Relaxed structures from a DFT study of a free-standing 0.71 nm thick (111) film of Ag (Fm-3m); 3 atomic layers

They can include metastable forms, forms that only their symmetry keeps from distorting, and reference structures, such as a clean host or a free molecule. Many lattices were held, and may come from another functional.

A film (3 Ag atoms), relaxed in PBEsol:
3
Lattice="2.9027 0 0 1.4514 2.5138 0 0 0 19.7" pbc="T T F"
Ag 2.903 1.676 7.572
Ag 1.451 0.838 9.85
Ag 0 0 12.128

A film (3 Ag atoms), relaxed in r2SCAN:
3
Lattice="2.9027 0 0 1.4514 2.5138 0 0 0 19.7" pbc="T T F"
Ag 2.903 1.676 7.498
Ag 1.451 0.838 9.85
Ag 0 0 12.202
